Relaxed point defects in Ni2Si3 (P63/mmc)

Each is one defect in a periodic cell, named by the atoms that it adds and removes. Nearby atoms may have rearranged, and its site needn't be the most stable one. Unless it was free, the lattice is the bulk crystal's, which may come from another functional.

V in place of one Si atom (Ni28Si41V), relaxed in r2SCAN:
70
Lattice="7.3129 6.3331 0 1.8282 -9.4997 0 0 0 -11.0774" pbc="T T T"
Si 5.463 -5.298 -10.381
Si 1.821 -5.249 -10.381
Si 3.685 -2.12 -10.381
Si 5.485 1.056 -10.368
Si 7.345 -2.124 -10.327
Si 1.801 1.034 -10.327
Si 7.308 4.256 -10.327
Ni 1.833 -7.338 -9.496
Ni 3.656 -4.222 -9.489
Ni 7.267 -4.244 -9.496
Ni 1.87 -1.085 -9.496
Ni 5.492 -1.052 -9.493
Ni 3.656 2.102 -9.493
Ni 7.306 2.116 -9.493
Si 3.669 -6.34 -8.308
Si 1.816 -3.174 -8.308
Si 5.484 -3.152 -8.308
V 0 0 -8.308
Si 3.657 0.004 -8.308
Si 7.31 -0.002 -8.308
Si 5.488 3.165 -8.308
Ni 1.833 -7.338 -7.12
Ni 3.656 -4.222 -7.127
Ni 7.267 -4.244 -7.12
Ni 1.87 -1.085 -7.12
Ni 5.492 -1.052 -7.123
Ni 3.656 2.102 -7.123
Ni 7.306 2.116 -7.123
Si 7.345 -2.124 -6.289
Si 1.801 1.034 -6.289
Si 7.308 4.256 -6.289
Si 5.463 -5.298 -6.235
Si 1.821 -5.249 -6.235
Si 3.685 -2.12 -6.235
Si 5.485 1.056 -6.248
Si 1.83 -7.359 -4.824
Si 3.656 -4.222 -4.829
Si 7.286 -4.235 -4.824
Si 1.853 -1.072 -4.824
Si 5.504 -1.053 -4.835
Si 3.649 2.093 -4.835
Si 7.301 2.127 -4.835
Ni 7.327 -2.117 -3.965
Ni 1.816 1.046 -3.965
Ni 5.485 1.056 -3.95
Ni 7.311 4.237 -3.965
Ni 5.465 -5.3 -3.944
Ni 1.819 -5.249 -3.944
Ni 3.685 -2.117 -3.944
Si 3.624 -6.346 -2.769
Si 5.512 -3.188 -2.769
Si 1.833 -3.132 -2.769
Si 0 0 -2.769
Si 3.652 -0.004 -2.769
Si 7.319 -0.002 -2.769
Si 5.484 3.173 -2.769
Ni 5.465 -5.3 -1.594
Ni 1.819 -5.249 -1.594
Ni 3.685 -2.117 -1.594
Ni 7.327 -2.117 -1.574
Ni 1.816 1.046 -1.574
Ni 5.485 1.056 -1.588
Ni 7.311 4.237 -1.574
Si 1.83 -7.359 -0.715
Si 3.656 -4.222 -0.71
Si 7.286 -4.235 -0.715
Si 1.853 -1.072 -0.715
Si 5.504 -1.053 -0.704
Si 3.649 2.093 -0.704
Si 7.301 2.127 -0.704
